Relaxed structures from a DFT study of these cases:
- an O vacancy with added NH near the interface of amorphous HfO2 on amorphous InGa3Zn2O8
- an O vacancy near the interface of amorphous HfO2 on amorphous InGa3Zn2O8

They can include metastable forms and reference structures, such as a clean host or a free molecule. Learned potentials proposed many of the starting structures, and made any amorphous part.

A periodic cell (Ga30HHf40In10NO159Zn20, charge +3, net moment 1 μB), relaxed in r2SCAN:
261
Lattice="11 0 0 0 11 0 0 0 25.96" pbc="T T T"
O 6.338 8.379 0.036
Ga 0.87 4.823 0.212
O 0.599 1.302 0.371
Ga 1.818 9.328 0.555
O 4.532 5.728 0.736
O 4.304 10.976 0.654
O 0.488 8.072 0.866
O 3.462 8.442 0.898
Zn 4.742 1.89 0.973
O 10.271 5.828 0.972
In 9.721 2.416 1.094
O 7.64 9.957 1.321
Zn 7.232 0.853 1.728
O 1.846 5.499 1.682
O 7.191 5.851 1.701
Zn 7.081 7.914 1.784
In 9.833 9.779 1.812
O 1.079 10.363 1.937
Ga 1.403 1.293 2.115
O 6.213 2.602 2.149
Zn 5.714 4.559 2.082
Ga 4.513 9.767 2.086
O 3.156 2.025 2.171
Ga 0.539 6.757 2.288
O 8.964 7.81 2.321
O 9.296 0.801 2.444
O 0.576 3.028 2.376
Ga 8.904 5.572 2.534
In 3.491 6.758 2.458
O 8.87 3.69 2.552
Zn 2.645 3.836 2.707
O 5.256 8.077 2.845
O 5.802 0.063 2.983
O 1.742 7.854 3.153
O 4.257 4.896 3.38
O 3.382 10.164 3.487
O 10.586 5.798 3.563
Zn 4.063 1.017 3.698
Zn 7.548 2.844 3.66
Ga 1.534 9.665 3.723
Ga 0.178 4.065 3.892
O 1.171 0.758 4.046
O 10.313 9.616 3.962
O 8.165 6.04 4.275
In 10.084 0.779 4.485
In 9.043 7.945 4.492
Ga 6.75 10.655 4.496
O 1.909 4.28 4.559
Ga 5.447 7.881 4.71
O 7.096 8.89 4.705
O 8.022 0.994 4.925
O 3.495 6.914 4.867
O 10.236 2.959 5.02
O 6.616 3.538 5.143
Ga 3.478 5.062 5.162
O 3.685 1.979 5.258
Ga 7.214 5.188 5.558
O 1.635 9.348 5.582
O 5.893 6.433 5.717
O 5.883 0.269 5.997
In 1.895 1.257 5.997
Ga 2.767 8.045 6.106
Zn 5.051 2.899 6.185
O 4.579 8.714 6.344
O 9.735 7.907 6.448
O 10.801 0.329 6.525
Zn 0.018 9.32 6.65
Ga 7.479 1.159 6.764
Ga 10.42 3.4 6.791
O 4.066 4.533 6.84
Ga 4.729 10.407 7.107
O 1.033 2.649 7.306
O 10.518 5.146 7.286
O 7.931 5.199 7.283
O 3.026 0.053 7.389
Zn 5.648 7.244 7.404
O 6.299 2.334 7.609
O 9.064 2.317 7.567
Ga 9.116 6.622 7.609
O 2.015 7.458 7.679
O 8.3 10.779 7.785
Ga 9.946 0.614 8.195
Zn 0.927 5.894 8.224
O 7.396 7.664 8.218
O 0.365 9.864 8.638
O 5.748 10.445 8.646
In 7.688 3.63 8.701
Ga 4.202 4.696 8.758
Ga 7.448 9.433 8.831
O 4.534 6.694 8.883
Ga 2.173 10.375 8.88
Zn 1.744 2.677 9.004
O 3.783 2.871 9.13
Zn 5.484 1.569 9.188
O 10.18 6.92 9.204
Ga 2.833 7.423 9.405
O 5.99 4.649 9.546
O 2.363 5.486 9.55
O 3.439 9.211 9.551
O 1.958 0.807 9.972
O 9.938 1.032 10.027
Ga 10.702 8.714 9.983
O 7.171 2.054 10.127
O 8.928 9.374 10.117
In 6.332 6.649 10.154
O 8.83 4.165 10.484
O 6.413 8.829 10.462
O 1.33 7.873 10.563
Ga 4.882 9.919 10.57
Ga 9.543 5.879 10.668
O 4.852 0.75 10.777
O 1.177 3.187 10.765
Ga 8.333 0.885 10.973
Zn 0.509 0.479 11.153
In 3.313 2.098 11.154
O 8.146 6.884 11.191
Ga 1.855 4.905 11.37
Zn 7.305 3.445 11.654
O 3.543 4.123 11.665
O 10.974 5.351 11.661
Ga 7.94 8.817 11.663
O 0.062 9.644 11.812
O 5.159 6.698 11.899
In 10.352 3.125 12.044
O 7.631 10.679 12.183
O 4.538 9.481 12.347
O 8.489 2.02 12.478
Ga 4.816 5.054 12.536
Ga 1.138 8.108 12.453
O 2.072 6.384 12.776
O 2.978 1.112 12.926
O 0.147 1.293 12.902
N 6.156 3.85 13.098
Zn 5.667 8.133 13.139
O 1.24 3.779 13.356
O 10.594 7.49 13.389
O 7.579 8.239 13.373
Zn 10.345 10.452 13.426
Zn 3.407 10.316 13.566
O 9.627 4.245 13.746
Hf 0.188 5.569 13.827
Hf 7.406 0.85 14.048
O 2.148 8.697 13.985
Hf 1.737 2.06 14.128
O 4.25 5.311 14.328
Hf 3.125 6.95 14.646
Zn 9.066 7.724 14.561
O 8.838 10.676 14.688
H 7.056 5.733 14.843
O 5.664 1.815 14.864
O 4.914 7.919 14.91
O 0.277 10.517 15.116
Hf 5.118 3.71 15.202
O 6.171 10.449 15.234
O 8.533 2.135 15.287
O 1.596 5.738 15.303
O 3.027 10.871 15.397
O 3.161 2.926 15.467
O 7.064 5.031 15.507
O 10.006 5.959 15.572
Hf 9.065 4.1 15.745
O 0.657 1.921 15.832
Hf 9.939 0.798 16.083
Hf 1.551 9.449 16.146
O 8.012 7.86 16.15
Hf 4.741 0.519 16.289
Hf 6.18 8.717 16.371
O 2.666 7.676 16.562
O 10.942 8.104 16.759
O 10.903 4.039 16.922
Hf 0.61 6.192 17.025
O 5.398 3.947 17.141
Hf 1.856 2.968 17.197
O 4.718 9.745 17.459
O 9.921 10.393 17.55
O 8.358 4.294 17.615
O 5.443 7.169 17.577
O 6.032 1.151 17.713
O 3.499 1.79 17.849
Hf 9.075 8.487 17.822
O 9.555 1.861 17.851
Hf 6.769 5.592 17.91
O 2.076 10.123 17.891
O 2.11 4.825 17.982
O 7.323 9.572 18.02
Hf 3.628 8.06 18.407
O 1.038 1.793 18.652
O 8.17 6.824 18.725
O 10.706 5.745 18.845
Hf 5.269 2.773 18.858
Hf 10.031 3.656 18.852
O 1.646 7.529 19.001
Hf 10.148 0.483 19.244
Hf 2.678 0.48 19.341
Hf 6.548 10.997 19.358
O 6.055 4.723 19.505
O 3.809 6.407 19.643
O 10.101 8.386 19.589
O 6.954 2.086 19.858
Hf 1.767 5.632 19.908
O 4.657 0.916 20.002
O 3.412 9.414 20.012
O 8.79 4.509 20.174
O 0.797 10.744 20.189
O 8.458 10.808 20.162
O 0.687 3.93 20.303
O 4.15 3.409 20.443
Hf 9.444 6.451 20.443
O 9.842 2.115 20.47
Hf 0.904 8.744 20.542
O 6.209 9.77 21.001
O 2.351 1.597 21.143
Hf 4.713 5.299 21.195
Hf 7.646 3.266 21.332
O 0.391 6.752 21.276
O 8.082 7.659 21.348
Hf 0.555 2.333 21.53
O 2.644 5.57 21.741
Hf 4.398 9.032 21.847
Hf 8.172 9.599 21.842
Hf 4.189 1.998 22.027
O 6.614 4.874 22.021
O 5.307 7.165 21.999
O 10.316 9.437 21.978
O 2.304 8.413 22.1
O 9.114 5.61 22.421
O 6.212 2.14 22.518
O 4.197 10.942 22.514
O 4.22 3.964 22.915
Hf 7.244 6.634 22.936
O 8.686 2.792 22.996
O 0.463 3.484 23.142
Hf 1.639 6.746 23.076
O 0.434 0.933 23.227
O 7.249 8.672 23.522
O 8.707 10.751 23.51
Hf 10.716 10.145 23.783
Hf 9.637 4.379 23.921
O 3.164 1.698 24.032
O 0.357 8.185 24
O 4.31 8.902 24.012
Hf 7.075 2.173 24.405
O 3.121 6.359 24.41
O 0.326 5.776 24.532
O 5.814 5.956 24.477
Hf 3.914 10.839 24.549
O 6.059 0.286 24.647
Hf 1.257 2.173 24.665
O 8.528 6.455 24.699
Hf 4.13 4.467 24.801
O 1.907 10.262 24.946
Hf 7.509 9.966 25.115
O 8.046 3.848 25.151
Hf 4.646 7.439 25.349
O 5.415 2.988 25.404
Hf 10.195 7.329 25.407
O 10.676 3.48 25.546
O 2.332 3.805 25.489
O 9.597 9.396 25.536
Zn 7.204 5.432 25.808
O 8.15 1.189 25.925

A periodic cell (Ga30HHf40In10NO159Zn20, charge +2, net moment 2 μB), relaxed in r2SCAN:
261
Lattice="11 0 0 0 11 0 0 0 25.96" pbc="T T T"
O 6.321 8.37 0.016
Ga 0.874 4.826 0.21
O 0.615 1.306 0.366
Ga 1.821 9.331 0.553
O 4.526 5.726 0.73
O 4.294 10.976 0.655
O 0.54 8.032 0.829
O 3.465 8.445 0.902
Zn 4.757 1.882 0.984
O 10.277 5.819 0.961
In 9.719 2.428 1.089
O 7.676 9.947 1.337
Zn 7.261 0.841 1.73
O 1.846 5.494 1.687
O 7.186 5.858 1.706
Zn 7.089 7.946 1.784
In 9.804 9.8 1.825
O 1.051 10.353 1.931
Ga 1.399 1.289 2.114
O 6.22 2.606 2.146
Zn 5.718 4.562 2.086
Ga 4.511 9.765 2.089
O 3.155 2.019 2.17
Ga 0.53 6.758 2.281
O 9.009 7.784 2.324
O 0.58 3.028 2.37
O 9.319 0.838 2.458
Ga 8.901 5.592 2.534
In 3.483 6.759 2.459
O 8.88 3.708 2.552
Zn 2.643 3.831 2.701
O 5.246 8.074 2.85
O 5.784 0.058 2.985
O 1.727 7.853 3.157
O 4.252 4.895 3.376
O 3.361 10.162 3.477
Zn 7.554 2.85 3.647
O 10.59 5.794 3.563
Zn 4.056 1.01 3.699
Ga 1.518 9.664 3.722
Ga 0.172 4.063 3.883
O 1.172 0.758 4.046
O 10.305 9.63 3.973
O 8.169 6.043 4.284
In 10.084 0.792 4.49
In 9.051 7.947 4.49
Ga 6.747 10.653 4.485
O 1.905 4.263 4.559
Ga 5.45 7.88 4.708
O 7.1 8.888 4.697
O 8.02 0.988 4.927
O 3.483 6.904 4.867
O 10.232 2.965 5.021
O 6.613 3.545 5.126
Ga 3.47 5.054 5.156
O 3.688 1.976 5.259
Ga 7.213 5.189 5.557
O 1.627 9.342 5.582
O 5.893 6.436 5.719
O 5.879 0.259 5.99
In 1.897 1.262 5.998
Ga 2.759 8.039 6.103
Zn 5.059 2.899 6.179
O 4.572 8.708 6.335
O 10.808 0.336 6.53
O 9.732 7.909 6.451
Zn 0.013 9.325 6.654
Ga 7.475 1.143 6.764
Ga 10.421 3.405 6.792
O 4.071 4.533 6.832
Ga 4.728 10.399 7.104
O 1.036 2.66 7.301
O 7.929 5.197 7.283
O 10.515 5.151 7.289
O 3.025 0.048 7.386
Zn 5.645 7.247 7.405
O 6.306 2.33 7.597
O 9.072 2.318 7.571
Ga 9.108 6.625 7.611
O 2.012 7.459 7.681
O 8.307 10.775 7.789
Ga 9.947 0.62 8.199
Zn 0.917 5.902 8.236
O 7.395 7.662 8.222
O 0.362 9.867 8.642
O 5.757 10.422 8.628
In 7.686 3.622 8.699
Ga 4.202 4.695 8.75
Ga 7.439 9.432 8.838
O 4.528 6.69 8.879
Ga 2.173 10.377 8.881
Zn 1.739 2.693 9.004
O 3.765 2.887 9.122
Zn 5.491 1.546 9.177
O 10.177 6.926 9.204
Ga 2.828 7.424 9.409
O 5.99 4.647 9.541
O 3.437 9.21 9.549
O 2.352 5.496 9.56
O 1.95 0.813 9.966
O 9.938 1.029 10.034
Ga 10.695 8.723 9.991
O 7.179 2.054 10.125
O 8.919 9.377 10.132
In 6.326 6.646 10.157
O 8.831 4.167 10.485
O 6.403 8.827 10.47
O 1.323 7.882 10.568
Ga 4.865 9.913 10.604
Ga 9.538 5.883 10.666
O 4.84 0.738 10.76
O 1.152 3.193 10.761
Ga 8.33 0.882 10.975
In 3.326 2.089 11.137
Zn 0.512 0.492 11.159
O 8.14 6.883 11.188
Ga 1.847 4.9 11.374
Zn 7.296 3.434 11.645
O 3.529 4.109 11.672
O 10.969 5.366 11.665
Ga 7.923 8.813 11.677
O 0.068 9.656 11.82
O 5.157 6.674 11.897
In 10.34 3.13 12.039
O 7.614 10.685 12.187
O 4.495 9.435 12.352
O 8.491 2.017 12.483
Ga 4.815 5.034 12.53
Ga 1.14 8.115 12.458
O 2.07 6.39 12.779
O 2.972 1.12 12.92
O 0.145 1.302 12.91
N 6.155 3.834 13.099
Zn 5.656 8.118 13.148
O 1.236 3.793 13.348
O 10.592 7.5 13.393
O 7.57 8.238 13.383
Zn 10.347 10.458 13.43
Zn 3.411 10.322 13.565
O 9.625 4.251 13.747
Hf 0.183 5.579 13.826
Hf 7.408 0.852 14.044
O 2.138 8.694 14.006
Hf 1.738 2.076 14.118
O 4.248 5.304 14.325
Hf 3.125 6.945 14.645
Zn 9.051 7.726 14.551
O 8.84 10.683 14.69
H 7.057 5.734 14.838
O 5.662 1.811 14.865
O 4.912 7.905 14.928
O 0.274 10.514 15.125
Hf 5.123 3.709 15.198
O 6.174 10.447 15.237
O 8.535 2.14 15.292
O 1.594 5.734 15.302
O 3.031 10.871 15.397
O 3.162 2.931 15.466
O 7.064 5.033 15.504
O 10.008 5.963 15.575
Hf 9.067 4.104 15.745
O 0.66 1.924 15.824
Hf 9.941 0.802 16.085
Hf 1.557 9.446 16.14
O 8.013 7.855 16.157
Hf 4.744 0.516 16.29
Hf 6.181 8.714 16.369
O 2.662 7.664 16.568
O 10.944 8.107 16.765
O 10.904 4.037 16.922
Hf 0.614 6.196 17.024
O 5.404 3.945 17.139
Hf 1.858 2.967 17.193
O 4.72 9.741 17.456
O 8.359 4.295 17.615
O 5.446 7.17 17.586
O 9.916 10.395 17.552
O 6.037 1.148 17.715
O 3.504 1.791 17.848
Hf 9.076 8.487 17.823
O 9.557 1.862 17.855
Hf 6.771 5.594 17.909
O 2.086 10.119 17.888
O 2.112 4.824 17.98
O 7.323 9.57 18.025
Hf 3.629 8.062 18.408
O 1.044 1.787 18.645
O 8.171 6.823 18.727
O 10.706 5.746 18.842
Hf 5.275 2.772 18.857
Hf 10.034 3.657 18.853
O 1.646 7.532 19.005
Hf 10.15 0.481 19.247
Hf 2.684 0.478 19.34
Hf 6.554 10.996 19.363
O 6.054 4.726 19.502
O 3.808 6.406 19.642
O 10.101 8.385 19.589
O 6.96 2.089 19.857
Hf 1.768 5.633 19.906
O 4.663 0.916 20
O 3.422 9.417 20.01
O 8.791 4.506 20.174
O 0.802 10.742 20.184
O 8.461 10.81 20.167
O 0.691 3.927 20.295
O 4.158 3.407 20.443
Hf 9.443 6.45 20.444
O 9.85 2.114 20.471
Hf 0.9 8.742 20.547
O 6.213 9.771 21.006
O 2.358 1.597 21.14
Hf 4.714 5.298 21.197
Hf 7.647 3.266 21.339
O 0.39 6.748 21.273
O 8.085 7.661 21.35
Hf 0.562 2.333 21.531
O 2.643 5.564 21.736
Hf 4.399 9.031 21.852
Hf 8.173 9.601 21.856
Hf 4.197 1.998 22.032
O 6.616 4.875 22.017
O 5.309 7.165 21.996
O 10.319 9.442 21.974
O 2.307 8.408 22.092
O 9.113 5.609 22.417
O 6.219 2.134 22.517
O 4.206 10.943 22.514
O 4.226 3.964 22.914
Hf 7.246 6.638 22.943
O 8.694 2.794 22.997
O 0.469 3.488 23.137
Hf 1.643 6.741 23.078
O 0.439 0.935 23.223
O 7.26 8.67 23.527
O 8.715 10.744 23.52
Hf 10.72 10.146 23.785
Hf 9.637 4.387 23.924
O 3.17 1.697 24.028
O 0.356 8.182 23.983
O 4.3 8.901 24.007
Hf 7.088 2.173 24.417
O 3.123 6.352 24.398
O 0.329 5.773 24.524
O 5.815 5.952 24.473
Hf 3.922 10.838 24.552
O 6.067 0.279 24.662
Hf 1.264 2.175 24.663
O 8.535 6.454 24.696
Hf 4.139 4.468 24.804
O 1.909 10.262 24.942
O 8.041 3.863 25.144
Hf 7.514 9.958 25.151
O 5.417 2.982 25.405
Hf 10.205 7.334 25.405
Hf 4.651 7.442 25.355
O 10.681 3.48 25.538
O 2.336 3.808 25.486
O 9.617 9.391 25.537
Zn 7.206 5.448 25.814
O 8.176 1.208 25.907

A periodic cell (Ga30HHf40In10NO159Zn20, charge +2), relaxed in r2SCAN:
261
Lattice="11 0 0 0 11 0 0 0 25.96" pbc="T T T"
O 6.319 8.387 0.011
Ga 0.879 4.844 0.199
O 0.611 1.313 0.362
Ga 1.821 9.34 0.55
O 4.525 5.737 0.734
O 4.298 10.982 0.658
O 0.546 8.037 0.829
O 3.463 8.453 0.906
Zn 4.761 1.887 0.978
O 10.279 5.83 0.959
In 9.72 2.433 1.077
O 7.685 9.954 1.341
Zn 7.266 0.844 1.727
O 1.841 5.499 1.689
O 7.186 5.861 1.7
Zn 7.092 7.955 1.776
In 9.798 9.807 1.825
O 1.046 10.357 1.933
Ga 1.395 1.288 2.109
O 6.222 2.609 2.143
Zn 5.715 4.566 2.069
Ga 4.508 9.767 2.088
O 3.152 2.017 2.167
Ga 0.523 6.765 2.282
O 9.019 7.784 2.326
O 0.581 3.024 2.374
O 9.327 0.85 2.462
Ga 8.904 5.6 2.518
In 3.479 6.759 2.451
O 8.894 3.714 2.552
Zn 2.626 3.829 2.687
O 5.244 8.073 2.846
O 5.778 0.058 2.987
O 1.722 7.854 3.162
O 4.244 4.879 3.364
O 3.357 10.161 3.48
Zn 7.556 2.857 3.63
O 10.59 5.796 3.568
Zn 4.053 1.011 3.69
Ga 1.516 9.665 3.721
Ga 0.156 4.058 3.878
O 10.299 9.629 3.985
O 1.171 0.755 4.053
O 8.165 6.044 4.269
In 10.082 0.786 4.489
In 9.048 7.942 4.486
Ga 6.742 10.645 4.479
O 1.891 4.245 4.563
Ga 5.451 7.874 4.697
O 7.098 8.881 4.705
O 8.021 0.965 4.937
O 3.48 6.883 4.853
O 10.217 2.959 5.023
O 6.618 3.531 5.122
Ga 3.464 5.033 5.136
O 3.693 1.972 5.258
Ga 7.21 5.183 5.532
O 1.617 9.328 5.583
O 5.896 6.432 5.711
O 5.874 0.241 5.994
In 1.898 1.271 5.993
Ga 2.748 8.02 6.078
Zn 5.066 2.894 6.168
O 4.556 8.694 6.317
O 10.811 0.322 6.542
O 9.707 7.895 6.465
Zn 0.001 9.307 6.643
Ga 7.469 1.11 6.764
Ga 10.398 3.375 6.794
O 4.066 4.529 6.817
Ga 4.716 10.38 7.098
O 7.949 5.171 7.245
O 1.032 2.67 7.297
O 10.512 5.122 7.315
O 3.014 0.037 7.378
Zn 5.617 7.237 7.388
O 6.303 2.302 7.594
O 9.059 2.281 7.575
Ga 9.117 6.589 7.611
O 1.994 7.423 7.655
O 8.297 10.738 7.799
Ga 9.94 0.578 8.201
Zn 0.993 5.812 8.152
O 7.369 7.599 8.27
O 5.744 10.324 8.616
In 7.666 3.62 8.665
Ga 4.192 4.694 8.732
O 0.328 9.825 8.652
Ga 7.42 9.392 8.816
O 4.495 6.707 8.865
Ga 2.143 10.369 8.863
Zn 1.731 2.679 9.001
O 3.748 2.895 9.11
Zn 5.439 1.6 9.171
O 10.109 6.903 9.244
Ga 2.791 7.416 9.395
O 5.987 4.68 9.473
O 2.358 5.474 9.546
O 3.387 9.196 9.55
O 1.898 0.804 9.938
O 9.902 0.97 10.036
Ga 10.681 8.686 10.021
In 6.277 6.661 10.129
O 7.09 2.172 10.18
O 8.886 9.289 10.156
O 8.938 4.055 10.385
O 6.408 8.809 10.495
Ga 9.64 5.743 10.62
O 1.3 7.83 10.573
Ga 4.831 9.897 10.583
O 4.769 0.712 10.678
O 1.228 3.17 10.793
Ga 8.305 1.053 10.966
In 3.296 2.074 11.139
Zn 0.497 0.449 11.161
O 8.068 6.42 11.293
Ga 1.91 4.897 11.385
Zn 7.429 3.587 11.665
O 3.594 4.099 11.654
O 0.029 5.306 11.684
Ga 7.843 9.151 11.692
O 0.047 9.617 11.822
O 5.18 6.639 11.901
In 10.464 3.082 12.14
H 7.974 6.895 12.184
O 7.472 10.878 12.157
O 4.527 9.4 12.336
O 8.562 2.088 12.494
Ga 1.147 8.081 12.466
Ga 4.864 4.999 12.555
O 2.101 6.367 12.782
O 3.045 1.101 12.924
O 0.228 1.24 12.928
N 6.296 3.91 13.128
Zn 5.684 8.075 13.145
O 7.688 8.071 13.133
O 1.277 3.736 13.411
O 10.604 7.439 13.372
Zn 10.389 10.454 13.453
Zn 3.459 10.289 13.566
O 9.647 4.263 13.748
Hf 0.229 5.537 13.86
O 2.145 8.683 13.996
Hf 7.398 0.955 14.077
Hf 1.857 2.022 14.201
O 4.241 5.286 14.321
Zn 9.1 7.691 14.56
O 8.833 10.744 14.63
Hf 3.156 6.958 14.654
O 5.684 1.909 14.887
O 4.942 7.937 14.909
Hf 5.296 3.847 15.246
O 0.247 10.48 15.158
O 6.159 10.524 15.216
O 8.533 2.181 15.315
O 1.628 5.754 15.322
O 3.004 10.917 15.37
O 3.196 2.897 15.523
O 7.041 4.956 15.587
O 10.016 5.972 15.587
Hf 8.915 4.197 15.702
O 0.688 1.895 15.852
Hf 9.948 0.834 16.085
O 8.04 8.007 16.081
Hf 1.56 9.447 16.166
Hf 4.707 0.611 16.29
Hf 6.178 8.783 16.374
O 2.71 7.701 16.563
O 10.964 8.103 16.78
O 10.946 4.053 16.941
Hf 0.614 6.175 17.042
Hf 1.869 2.994 17.209
O 5.304 4.006 17.222
O 4.702 9.801 17.428
O 9.913 10.415 17.547
O 5.476 7.217 17.582
O 6.034 1.181 17.711
O 8.397 4.312 17.662
Hf 9.082 8.511 17.809
O 3.504 1.787 17.878
O 9.568 1.866 17.86
Hf 6.766 5.585 17.888
O 2.073 10.141 17.901
O 2.138 4.858 17.994
O 7.316 9.593 18.032
Hf 3.653 8.081 18.414
O 1.049 1.81 18.672
O 8.188 6.84 18.68
Hf 10.059 3.665 18.837
Hf 5.272 2.793 18.886
O 10.728 5.767 18.863
O 1.675 7.554 19.017
Hf 10.163 0.492 19.249
Hf 6.562 0.026 19.367
Hf 2.693 0.492 19.358
O 6.101 4.731 19.532
O 3.842 6.427 19.644
O 10.109 8.41 19.581
O 6.976 2.104 19.856
Hf 1.788 5.652 19.914
O 4.677 0.941 20.021
O 3.456 9.442 20.006
O 8.829 4.525 20.191
O 0.812 10.758 20.201
O 8.469 10.827 20.167
O 0.717 3.948 20.307
Hf 9.451 6.473 20.435
O 9.861 2.127 20.47
O 4.154 3.437 20.455
Hf 0.903 8.757 20.546
O 6.222 9.796 21.008
O 2.371 1.608 21.152
Hf 4.737 5.322 21.204
Hf 7.656 3.294 21.327
O 0.398 6.77 21.278
O 8.084 7.679 21.337
Hf 0.573 2.35 21.524
O 2.666 5.598 21.742
Hf 4.412 9.052 21.852
Hf 8.178 9.62 21.855
Hf 4.207 2.016 22.041
O 6.63 4.895 22.038
O 5.322 7.188 22.004
O 10.319 9.454 21.977
O 2.318 8.433 22.088
O 9.128 5.644 22.422
O 6.228 2.153 22.516
O 4.216 10.96 22.521
O 4.235 3.982 22.919
Hf 7.259 6.662 22.945
O 8.701 2.818 22.987
O 0.476 3.5 23.137
Hf 1.654 6.768 23.078
O 0.447 0.949 23.223
O 7.272 8.69 23.528
O 8.719 10.766 23.521
Hf 10.72 10.166 23.784
Hf 9.648 4.4 23.917
O 3.179 1.713 24.036
O 0.366 8.204 23.985
O 4.302 8.915 24.009
Hf 7.099 2.189 24.411
O 3.124 6.365 24.405
O 0.337 5.791 24.52
O 5.818 5.967 24.476
Hf 3.928 10.851 24.555
O 6.072 0.297 24.668
Hf 1.269 2.188 24.661
O 8.539 6.471 24.7
Hf 4.145 4.483 24.807
O 1.917 10.279 24.946
O 8.056 3.874 25.143
Hf 7.519 9.975 25.157
O 5.427 3 25.409
Hf 10.212 7.351 25.401
Hf 4.655 7.457 25.354
O 10.689 3.495 25.537
O 2.342 3.819 25.49
O 9.622 9.404 25.537
Zn 7.211 5.456 25.807
O 8.186 1.223 25.902
